Relaxed structures from a DFT study of Te on Si's site at the Lomer edge dislocation in Si (Fd-3m)

They can include metastable forms and reference structures, such as a clean host or a free molecule. Learned potentials proposed many of the starting structures, and made any amorphous part.

The defect in the dipole's cell (Si559Te, charge +1, net moment 1 μB), relaxed in r2SCAN:
560
Lattice="19.118 -19.3038 -1.9265 19.1181 19.3038 1.9234 0 0 15.3992" pbc="T T T"
Si 19.209 -17.247 0
Si 21.223 -15.863 -0.001
Si 17.399 -15.841 0
Si 15.891 -11.686 -0.002
Si 19.628 -11.741 -0.002
Si 23.471 -11.729 -0.002
Si 12.126 -11.561 -0.001
Si 25.451 -10.364 -0.002
Si 10.196 -10.294 0
Si 14.049 -10.298 -0.001
Si 17.781 -10.324 -0.002
Si 21.551 -10.346 -0.002
Si 8.277 -6.475 0
Si 12.113 -6.476 0
Si 15.819 -6.315 0
Si 19.516 -6.2 0
Si 23.378 -6.173 0.001
Si 31.332 -6.079 0.024
Si 27.374 -6.02 -0.019
Si 10.195 -5.239 0
Si 6.496 -5.024 0
Si 13.894 -5.026 0
Si 17.566 -4.817 -0.001
Si 21.375 -4.805 0.001
Si 25.274 -4.747 0.015
Si 33.377 -4.749 0.003
Si 29.401 -4.622 0.03
Si 9.002 -1.246 0
Si 11.381 -1.246 0
Si 5.42 -0.764 0.001
Si 14.959 -0.764 0
Si 1.557 -0.708 0.002
Si 18.816 -0.705 0.003
Si 22.663 -0.655 0.018
Si 35.932 -0.667 0
Si 32.005 -0.552 0.005
Si 26.532 -0.372 0.186
Si 18.859 -18.591 1.924
Si 17.583 -14.486 1.924
Si 21.4 -14.493 1.924
Si 19.534 -13.107 1.924
Si 23.399 -13.131 1.923
Si 15.825 -13 1.923
Si 10.195 -9.015 1.925
Si 14.047 -9.015 1.924
Si 17.778 -8.99 1.924
Si 21.546 -8.957 1.923
Si 25.454 -8.925 1.919
Si 29.32 -8.923 1.922
Si 8.265 -7.749 1.925
Si 12.126 -7.75 1.925
Si 15.89 -7.627 1.925
Si 19.62 -7.566 1.925
Si 23.465 -7.572 1.927
Si 27.383 -7.468 1.917
Si 10.193 -3.994 1.925
Si 6.586 -3.724 1.925
Si 13.8 -3.725 1.924
Si 17.375 -3.461 1.924
Si 21.194 -3.436 1.926
Si 25.137 -3.333 1.928
Si 33.488 -3.348 1.925
Si 29.342 -3.104 1.914
Si 8.505 -2.478 1.925
Si 11.88 -2.479 1.925
Si 4.992 -2.097 1.925
Si 15.391 -2.097 1.924
Si 19.179 -2.05 1.925
Si 23.029 -2.015 1.931
Si 35.588 -2.019 1.924
Si 27.042 -1.9 1.946
Si 31.596 -1.897 1.926
Si 7.941 1.897 1.925
Si 12.44 1.897 1.925
Si 3.945 2.024 1.925
Si 16.434 2.026 1.926
Si 20.284 2.064 1.93
Si 34.533 2.1 1.924
Si 27.614 2.487 1.933
Si 31 2.462 1.918
Si 10.19 3.114 1.925
Si 6.048 3.346 1.925
Si 14.332 3.346 1.925
Si 18.272 3.443 1.926
Si 22.078 3.491 1.937
Si 25.69 3.729 1.925
Si 32.923 3.711 1.919
Si 29.318 3.988 1.921
Si 8.26 7.488 1.924
Si 12.133 7.485 1.925
Si 16.039 7.569 1.925
Si 19.876 7.569 1.926
Si 23.612 7.627 1.925
Si 27.382 7.746 1.924
Si 10.197 8.93 1.925
Si 14.063 8.931 1.926
Si 17.955 8.959 1.925
Si 21.723 8.987 1.924
Si 25.458 9.009 1.924
Si 23.689 12.991 1.924
Si 16.139 13.126 1.93
Si 19.993 13.105 1.926
Si 18.135 14.495 1.926
Si 21.941 14.487 1.924
Si 24.056 2.144 1.961
Si 19.206 -17.248 3.848
Si 21.222 -15.864 3.848
Si 17.396 -15.842 3.848
Si 15.891 -11.688 3.849
Si 19.629 -11.741 3.848
Si 23.472 -11.727 3.847
Si 12.126 -11.563 3.849
Si 25.452 -10.36 3.847
Si 10.196 -10.295 3.85
Si 14.049 -10.299 3.849
Si 17.78 -10.325 3.849
Si 21.551 -10.345 3.849
Si 8.275 -6.474 3.85
Si 12.113 -6.475 3.849
Si 15.821 -6.314 3.849
Si 19.521 -6.197 3.849
Si 23.389 -6.164 3.848
Si 27.354 -6.026 3.845
Si 31.286 -6.036 3.845
Si 10.194 -5.239 3.849
Si 6.493 -5.024 3.85
Si 13.895 -5.026 3.849
Si 17.57 -4.817 3.849
Si 21.384 -4.808 3.849
Si 25.284 -4.739 3.849
Si 33.349 -4.743 3.849
Si 29.319 -4.567 3.845
Si 9.002 -1.245 3.849
Si 11.383 -1.246 3.85
Si 14.966 -0.765 3.849
Si 35.916 -0.667 3.848
Si 7.548 0.546 3.849
Si 12.834 0.546 3.849
Si 3.61 0.67 3.85
Si 16.771 0.671 3.849
Si 20.64 0.715 3.849
Si 34.108 0.766 3.848
Si 28.123 1.241 3.848
Si 30.506 1.235 3.848
Si 10.192 4.576 3.85
Si 6.172 4.744 3.849
Si 33.015 5.015 3.845
Si 29.314 5.233 3.847
Si 8.232 6.04 3.85
Si 23.676 6.314 3.85
Si 27.394 6.47 3.848
Si 31.235 6.467 3.846
Si 21.73 10.32 3.85
Si 25.461 10.292 3.849
Si 23.619 11.68 3.849
Si 22.127 15.843 3.849
Si 18.307 15.866 3.85
Si 20.32 17.252 3.849
Si 5.416 -0.765 3.85
Si 1.549 -0.709 3.85
Si 18.833 -0.707 3.85
Si 22.703 -0.661 3.854
Si 26.648 -0.532 3.861
Si 31.974 -0.545 3.85
Si 24.507 0.774 3.854
Si 14.212 4.743 3.85
Si 18.103 4.812 3.851
Si 21.909 4.837 3.859
Si 25.605 5.028 3.851
Si 12.152 6.039 3.85
Si 16.104 6.169 3.851
Si 19.961 6.208 3.854
Si 14.08 10.35 3.861
Si 17.964 10.346 3.851
Si 16.05 11.728 3.854
Si 19.887 11.74 3.851
Si 12.162 11.791 3.868
Si 18.859 -18.591 5.773
Si 17.583 -14.487 5.772
Si 21.401 -14.492 5.772
Si 19.534 -13.107 5.773
Si 23.401 -13.129 5.772
Si 15.825 -13 5.775
Si 10.195 -9.015 5.774
Si 14.048 -9.014 5.773
Si 17.779 -8.989 5.773
Si 21.549 -8.954 5.773
Si 25.451 -8.926 5.773
Si 29.315 -8.92 5.772
Si 8.264 -7.749 5.774
Si 12.126 -7.749 5.774
Si 15.89 -7.627 5.774
Si 19.622 -7.565 5.773
Si 23.467 -7.567 5.772
Si 27.378 -7.475 5.773
Si 10.193 -3.993 5.774
Si 6.585 -3.723 5.774
Si 13.801 -3.725 5.774
Si 17.379 -3.461 5.773
Si 21.203 -3.435 5.773
Si 25.153 -3.338 5.772
Si 33.475 -3.344 5.773
Si 29.322 -3.106 5.773
Si 8.505 -2.478 5.774
Si 11.881 -2.479 5.774
Si 4.99 -2.098 5.775
Si 15.394 -2.098 5.773
Si 19.186 -2.052 5.773
Si 23.043 -2.02 5.773
Si 35.579 -2.021 5.772
Si 27.053 -1.898 5.772
Si 31.58 -1.897 5.772
Si 7.94 1.897 5.774
Si 12.442 1.896 5.774
Si 3.943 2.023 5.774
Si 16.439 2.024 5.773
Si 20.296 2.058 5.772
Si 24.089 2.111 5.773
Si 34.528 2.099 5.772
Si 27.621 2.477 5.772
Si 31.002 2.472 5.773
Si 10.19 3.113 5.774
Si 6.047 3.346 5.774
Si 14.335 3.345 5.774
Si 18.281 3.438 5.773
Si 22.101 3.47 5.773
Si 25.698 3.722 5.772
Si 32.925 3.716 5.772
Si 29.314 3.987 5.772
Si 8.258 7.489 5.774
Si 12.13 7.487 5.775
Si 16.041 7.565 5.779
Si 19.872 7.574 5.775
Si 23.614 7.626 5.773
Si 27.384 7.744 5.773
Si 10.193 8.932 5.774
Si 14.066 8.924 5.783
Si 17.952 8.961 5.776
Si 21.724 8.986 5.774
Si 25.46 9.008 5.773
Si 23.685 12.992 5.773
Si 16.121 13.134 5.775
Si 19.983 13.108 5.774
Si 18.121 14.497 5.774
Si 21.934 14.487 5.774
Si 19.209 -17.247 7.696
Si 21.224 -15.863 7.697
Si 17.399 -15.841 7.697
Si 15.891 -11.687 7.699
Si 19.628 -11.741 7.697
Si 23.472 -11.727 7.698
Si 12.126 -11.561 7.698
Si 25.452 -10.361 7.698
Si 10.196 -10.295 7.698
Si 14.049 -10.298 7.698
Si 17.78 -10.324 7.698
Si 21.551 -10.346 7.696
Si 8.275 -6.474 7.699
Si 12.113 -6.475 7.698
Si 15.821 -6.314 7.698
Si 19.522 -6.197 7.697
Si 23.389 -6.164 7.697
Si 27.354 -6.026 7.7
Si 31.286 -6.036 7.7
Si 10.194 -5.239 7.699
Si 6.493 -5.024 7.699
Si 13.895 -5.026 7.698
Si 17.57 -4.817 7.697
Si 21.384 -4.808 7.696
Si 25.284 -4.74 7.696
Si 33.349 -4.743 7.696
Si 29.319 -4.567 7.7
Si 9.002 -1.245 7.698
Si 11.383 -1.246 7.699
Si 5.416 -0.765 7.699
Si 14.966 -0.765 7.697
Si 1.549 -0.709 7.699
Si 18.833 -0.707 7.696
Si 22.703 -0.661 7.692
Si 35.916 -0.667 7.695
Si 26.648 -0.532 7.684
Si 31.974 -0.545 7.694
Si 7.548 0.546 7.699
Si 12.834 0.546 7.698
Si 3.61 0.67 7.699
Si 16.771 0.671 7.697
Si 20.64 0.715 7.696
Si 24.507 0.774 7.692
Si 34.108 0.766 7.696
Si 28.122 1.241 7.696
Si 30.506 1.236 7.697
Si 10.191 4.575 7.699
Si 6.172 4.744 7.699
Si 14.212 4.743 7.698
Si 18.107 4.807 7.697
Si 21.91 4.836 7.687
Si 25.606 5.027 7.694
Si 33.015 5.014 7.699
Si 29.314 5.233 7.697
Si 8.232 6.04 7.699
Si 12.151 6.039 7.698
Si 16.11 6.161 7.698
Si 19.962 6.206 7.694
Si 23.677 6.313 7.696
Si 27.394 6.469 7.698
Si 31.235 6.467 7.698
Si 17.958 10.35 7.699
Si 21.726 10.321 7.698
Si 25.46 10.293 7.697
Si 14.062 10.37 7.699
Si 16.042 11.734 7.699
Si 19.883 11.742 7.698
Si 23.616 11.68 7.698
Si 12.135 11.825 7.699
Si 22.124 15.843 7.698
Si 18.301 15.867 7.699
Si 20.316 17.251 7.698
Si 18.868 -18.59 9.621
Si 17.583 -14.487 9.623
Si 21.399 -14.494 9.622
Si 19.534 -13.107 9.622
Si 23.399 -13.132 9.622
Si 15.825 -12.999 9.624
Si 10.195 -9.015 9.623
Si 14.047 -9.014 9.623
Si 17.778 -8.989 9.623
Si 21.546 -8.957 9.622
Si 25.454 -8.925 9.626
Si 29.32 -8.923 9.623
Si 8.265 -7.749 9.623
Si 12.125 -7.75 9.623
Si 15.89 -7.627 9.623
Si 19.621 -7.565 9.621
Si 23.465 -7.572 9.617
Si 27.383 -7.469 9.628
Si 10.193 -3.994 9.624
Si 6.586 -3.724 9.623
Si 13.8 -3.725 9.623
Si 17.375 -3.461 9.622
Si 21.194 -3.436 9.619
Si 25.137 -3.333 9.617
Si 33.488 -3.348 9.62
Si 29.342 -3.104 9.632
Si 8.505 -2.478 9.623
Si 11.88 -2.479 9.624
Si 4.992 -2.097 9.624
Si 15.391 -2.097 9.623
Si 19.179 -2.05 9.621
Si 23.029 -2.015 9.615
Si 35.588 -2.019 9.62
Si 27.042 -1.9 9.599
Si 31.596 -1.897 9.618
Si 7.941 1.897 9.623
Si 12.44 1.897 9.623
Si 3.945 2.024 9.623
Si 16.434 2.025 9.621
Si 20.285 2.063 9.617
Si 24.056 2.144 9.585
Si 34.533 2.1 9.619
Si 27.615 2.486 9.612
Si 31 2.462 9.627
Si 10.19 3.114 9.623
Si 6.047 3.346 9.623
Si 14.332 3.346 9.623
Si 18.274 3.441 9.622
Si 22.078 3.49 9.61
Si 25.69 3.729 9.621
Si 32.923 3.711 9.625
Si 29.318 3.988 9.624
Si 8.259 7.488 9.623
Si 12.131 7.486 9.623
Si 16.042 7.564 9.618
Si 19.877 7.568 9.62
Si 23.612 7.626 9.62
Si 27.382 7.746 9.621
Si 10.194 8.932 9.623
Si 14.066 8.924 9.615
Si 17.955 8.957 9.621
Si 21.724 8.985 9.621
Si 25.458 9.009 9.622
Si 23.685 12.992 9.622
Si 16.121 13.135 9.623
Si 19.983 13.108 9.623
Si 18.121 14.497 9.623
Si 21.934 14.487 9.623
Si 26.532 -0.372 11.359
Si 19.208 -17.247 11.548
Si 21.223 -15.864 11.547
Si 17.397 -15.842 11.548
Si 15.891 -11.686 11.548
Si 19.628 -11.741 11.548
Si 23.471 -11.729 11.547
Si 12.126 -11.56 11.548
Si 25.451 -10.364 11.547
Si 10.195 -10.294 11.549
Si 14.049 -10.297 11.548
Si 17.781 -10.324 11.548
Si 21.551 -10.346 11.547
Si 8.276 -6.475 11.548
Si 12.113 -6.476 11.548
Si 15.819 -6.315 11.547
Si 19.516 -6.199 11.546
Si 23.378 -6.173 11.544
Si 31.332 -6.079 11.521
Si 10.195 -5.239 11.548
Si 6.496 -5.024 11.548
Si 13.893 -5.025 11.548
Si 17.566 -4.816 11.547
Si 21.375 -4.805 11.544
Si 33.377 -4.75 11.541
Si 25.274 -4.747 11.53
Si 29.401 -4.622 11.515
Si 9.002 -1.246 11.548
Si 11.381 -1.246 11.548
Si 5.42 -0.764 11.548
Si 14.959 -0.764 11.547
Si 1.557 -0.708 11.548
Si 18.816 -0.705 11.544
Si 22.663 -0.655 11.529
Si 35.932 -0.667 11.544
Si 32.005 -0.552 11.54
Si 7.55 0.547 11.548
Si 12.83 0.547 11.548
Si 3.614 0.671 11.549
Si 16.761 0.674 11.546
Si 20.616 0.724 11.544
Si 24.417 0.839 11.516
Si 34.123 0.767 11.544
Si 10.192 4.575 11.548
Si 6.172 4.744 11.549
Si 14.212 4.743 11.548
Si 18.103 4.811 11.547
Si 21.911 4.834 11.544
Si 25.601 5.033 11.543
Si 33.015 5.016 11.548
Si 29.312 5.237 11.547
Si 8.232 6.04 11.548
Si 12.152 6.038 11.548
Si 16.104 6.169 11.547
Si 19.962 6.206 11.547
Si 23.673 6.317 11.546
Si 27.392 6.473 11.547
Si 31.234 6.469 11.547
Si 14.08 10.349 11.537
Si 17.965 10.344 11.545
Si 21.73 10.319 11.546
Si 25.46 10.292 11.547
Si 16.051 11.727 11.543
Si 19.887 11.739 11.546
Si 23.618 11.679 11.546
Si 12.163 11.791 11.53
Si 22.127 15.843 11.548
Si 18.307 15.866 11.547
Si 20.32 17.252 11.547
Si 27.374 -6.02 11.564
Si 30.515 1.217 11.554
Si 28.127 1.272 11.552
Si 18.867 -18.59 13.475
Si 17.583 -14.487 13.473
Si 21.399 -14.494 13.473
Si 19.534 -13.108 13.473
Si 23.399 -13.132 13.472
Si 15.825 -12.999 13.473
Si 10.195 -9.015 13.474
Si 14.048 -9.014 13.473
Si 17.778 -8.988 13.473
Si 21.547 -8.956 13.472
Si 25.451 -8.929 13.472
Si 29.324 -8.926 13.472
Si 8.264 -7.749 13.474
Si 12.125 -7.749 13.473
Si 15.89 -7.626 13.473
Si 19.621 -7.564 13.472
Si 23.467 -7.57 13.472
Si 27.384 -7.484 13.472
Si 10.192 -3.995 13.474
Si 6.592 -3.725 13.474
Si 13.792 -3.727 13.473
Si 17.353 -3.464 13.473
Si 21.133 -3.445 13.472
Si 24.882 -3.422 13.472
Si 29.839 -3.369 13.473
Si 33.609 -3.369 13.472
Si 8.508 -2.478 13.473
Si 11.876 -2.478 13.474
Si 5.003 -2.097 13.474
Si 15.377 -2.096 13.473
Si 19.144 -2.045 13.473
Si 22.923 -1.991 13.473
Si 35.657 -2.024 13.472
Si 31.77 -1.922 13.472
Te 26.933 -1.84 13.472
Si 7.941 1.897 13.474
Si 12.439 1.897 13.473
Si 3.945 2.023 13.474
Si 16.434 2.026 13.473
Si 20.284 2.064 13.473
Si 24.066 2.142 13.473
Si 34.53 2.1 13.471
Si 27.606 2.496 13.472
Si 30.995 2.467 13.472
Si 10.19 3.114 13.473
Si 6.048 3.346 13.473
Si 14.332 3.346 13.474
Si 18.272 3.444 13.473
Si 22.081 3.486 13.473
Si 25.686 3.74 13.472
Si 32.922 3.712 13.472
Si 29.313 3.992 13.472
Si 8.26 7.488 13.474
Si 12.133 7.485 13.473
Si 16.039 7.568 13.473
Si 19.875 7.569 13.473
Si 23.611 7.627 13.472
Si 27.381 7.746 13.472
Si 10.197 8.929 13.473
Si 14.063 8.93 13.472
Si 17.954 8.959 13.473
Si 21.723 8.987 13.472
Si 25.458 9.01 13.472
Si 23.689 12.991 13.472
Si 16.14 13.125 13.468
Si 19.993 13.104 13.471
Si 18.136 14.495 13.471
Si 21.941 14.487 13.473
Si 7.55 0.547 15.399
Si 12.83 0.548 15.399
Si 3.614 0.671 15.4
Si 16.761 0.674 15.4
Si 20.615 0.725 15.402
Si 24.417 0.838 15.429
Si 34.123 0.767 15.399
Si 30.515 1.217 15.391
Si 28.127 1.272 15.392
Si 10.192 4.575 15.399
Si 6.172 4.744 15.399
Si 14.212 4.743 15.399
Si 18.103 4.811 15.399
Si 21.911 4.834 15.402
Si 25.602 5.033 15.401
Si 33.015 5.016 15.396
Si 29.312 5.237 15.397
Si 8.232 6.04 15.399
Si 12.153 6.038 15.399
Si 16.105 6.169 15.399
Si 19.962 6.206 15.399
Si 23.673 6.317 15.399
Si 27.392 6.473 15.398
Si 31.234 6.469 15.397
Si 17.963 10.347 15.399
Si 21.728 10.32 15.398
Si 25.46 10.292 15.398
Si 14.071 10.363 15.399
Si 16.049 11.732 15.399
Si 19.886 11.742 15.398
Si 23.618 11.68 15.398
Si 12.15 11.812 15.399
Si 22.146 15.841 15.398
Si 18.355 15.858 15.398
Si 20.347 17.251 15.398
